Relaxed crystal structures

Mn3Te2Se4 (P3m1), relaxed in r2SCAN+rVV10:
{"group": "P3m1", "cell": {"a": 3.673, "c": 17.373}, "sites": [["Mn", "1a", 0, 0, 0], ["Mn", "1a", 0, 0, 0.3124], ["Mn", "1a", 0, 0, 0.6579], ["Te", "1b", "1/3", "2/3", 0.5625], ["Te", "1b", "1/3", "2/3", 0.9048], ["Se", "1b", "1/3", "2/3", 0.2348], ["Se", "1c", "2/3", "1/3", 0.0753], ["Se", "1c", "2/3", "1/3", 0.3903], ["Se", "1c", "2/3", "1/3", 0.7336]]}

Ca4MnSe5 (R-3m), relaxed in r2SCAN+rVV10:
{"group": "R-3m", "cell": {"a": 4.113, "c": 50.199}, "sites": [["Mn", "3a", 0, 0, 0], ["Ca", "6c", 0, 0, 0.201], ["Ca", "6c", 0, 0, 0.397], ["Se", "6c", 0, 0, 0.098], ["Se", "6c", 0, 0, 0.3043], ["Se", "3b", 0, 0, 0.5]]}

Ca4MnSe5 (R-3m), relaxed in r2SCAN+rVV10:
{"group": "R-3m", "cell": {"a": 4.112, "c": 100.55}, "sites": [["Mn", "6c", 0, 0, 0.3482], ["Ca", "6c", 0, 0, 0.0466], ["Ca", "6c", 0, 0, 0.1495], ["Ca", "6c", 0, 0, 0.2524], ["Ca", "6c", 0, 0, 0.4485], ["Se", "3a", 0, 0, 0], ["Se", "6c", 0, 0, 0.098], ["Se", "6c", 0, 0, 0.201], ["Se", "6c", 0, 0, 0.304], ["Se", "6c", 0, 0, 0.3971], ["Se", "3b", 0, 0, 0.5]]}

Mn2Pb15Se3 (R-3m), relaxed in r2SCAN+rVV10:
{"group": "R-3m", "cell": {"a": 3.567, "c": 152.61}, "sites": [["Mn", "6c", 0, 0, 0.3444], ["Se", "3a", 0, 0, 0], ["Se", "6c", 0, 0, 0.3128], ["Pb", "6c", 0, 0, 0.0372], ["Pb", "6c", 0, 0, 0.0929], ["Pb", "6c", 0, 0, 0.1482], ["Pb", "6c", 0, 0, 0.2036], ["Pb", "6c", 0, 0, 0.2593], ["Pb", "6c", 0, 0, 0.3891], ["Pb", "6c", 0, 0, 0.4445], ["Pb", "3b", 0, 0, 0.5]]}
